Relaxed surfaces of Ni10Ta2BiSe3 (Amm2)

Miller indices refer to the conventional cell with roughly a = 5.1 Å, b = 5.1 Å, c = 18.5 Å. A slab's termination, or an adsorbate's site, needn't be the most stable one. Unless it was free, the lattice is the bulk crystal's, which may come from another functional.

A (001) slab (2 Bi, 20 Ni, 6 Se and 4 Ta atoms), relaxed in r2SCAN+rVV10 with the first 12 atoms held:
32
Lattice="5.1419 0 0 0 5.1413 0 0 0 30.9778" pbc="T T F"
Ni 1.305 1.305 12.513
Ni 3.837 1.305 12.513
Ni 1.305 3.836 12.513
Ni 3.837 3.836 12.513
Se 2.571 2.571 14.03
Bi 0 0 14.396
Se 2.571 0 16.62
Se 0 2.571 16.582
Ni 1.275 1.292 18.102
Ni 3.867 1.292 18.102
Ni 1.275 3.849 18.102
Ni 3.867 3.849 18.102
Se 0 0 7.466
Se 2.571 2.571 7.513
Ni 1.275 1.275 8.969
Ni 3.867 1.275 8.969
Ni 1.275 3.866 8.969
Ni 3.867 3.866 8.969
Ta 2.571 0 10.741
Ta 0 2.571 10.742
Ni 2.571 2.571 10.693
Ni 0 0 10.796
Ni 2.571 0 19.819
Ta 0 0 19.867
Ni 0 2.571 19.917
Ta 2.571 2.571 19.865
Ni 1.309 1.263 21.643
Ni 3.833 1.263 21.643
Ni 1.309 3.879 21.643
Ni 3.833 3.879 21.643
Se 2.571 0 23.177
Bi 0 2.571 23.474
